Relaxed point defects in AlVO4 (P3121)

Each is one defect in a periodic cell, named by the atoms that it adds and removes. Nearby atoms may have rearranged, and its site needn't be the most stable one. Unless it was free, the lattice is the bulk crystal's, which may come from another functional.

One interstitial He atom (Al9HeO36V9), relaxed in r2SCAN with the lattice free:
55
Lattice="-0.0007 -0.0615 11.6633 8.0042 4.6475 -11.688 -0.0059 9.1196 11.6148" pbc="T T T"
O 6.153 3.961 -6.467
Al 6.678 6.793 -3.974
O 6.143 5.291 -3.249
O 6.874 7.964 -2.684
O 4.207 3.396 -2.642
V 5.201 4.616 -1.998
V 7.864 9.158 -1.988
O 4.244 5.824 -1.281
O 6.904 10.403 -1.34
O 1.53 1.167 -1.171
O 6.233 3.948 -0.82
Al 1.429 2.44 0.031
Al 4.124 7.033 -0.015
O 3.01 2.722 0.727
O 5.689 7.226 0.744
V 6.787 6.744 1.955
O 6.257 5.298 2.679
O 4.239 3.355 3.131
O 6.867 7.965 3.137
Al 7.852 9.242 3.817
Al 5.204 4.599 3.895
O 1.563 1.347 4.521
O 6.836 10.466 4.541
O 4.179 5.849 4.563
O 3.503 8.503 5.016
O 0.892 3.986 5.083
V 1.371 2.501 5.763
V 4.011 7.055 5.752
V 6.657 11.591 5.805
O 5.497 7.306 6.533
O 2.837 2.683 6.602
O 0.181 1.963 6.853
O 2.868 6.535 6.901
O 5.498 11.008 6.904
Al 3.991 11.292 7.736
Al 1.366 6.674 7.781
O 0.886 5.152 8.501
O 3.444 9.82 8.507
O 1.559 7.857 9.067
V 2.515 9.099 9.737
O 0.817 3.829 10.932
O 3.564 8.461 10.918
Al 6.787 11.591 11.55
O 0.354 7.242 12.307
O 5.646 11.091 12.785
O 2.963 6.462 12.861
O 0.325 1.874 12.959
V 1.421 6.73 13.531
V 4.122 11.307 13.512
O 0.831 5.299 14.239
O 3.57 9.845 14.186
O 1.511 7.95 14.715
Al 2.524 9.186 15.43
O 0.124 7.122 18.316
He 1.711 9.047 18.398
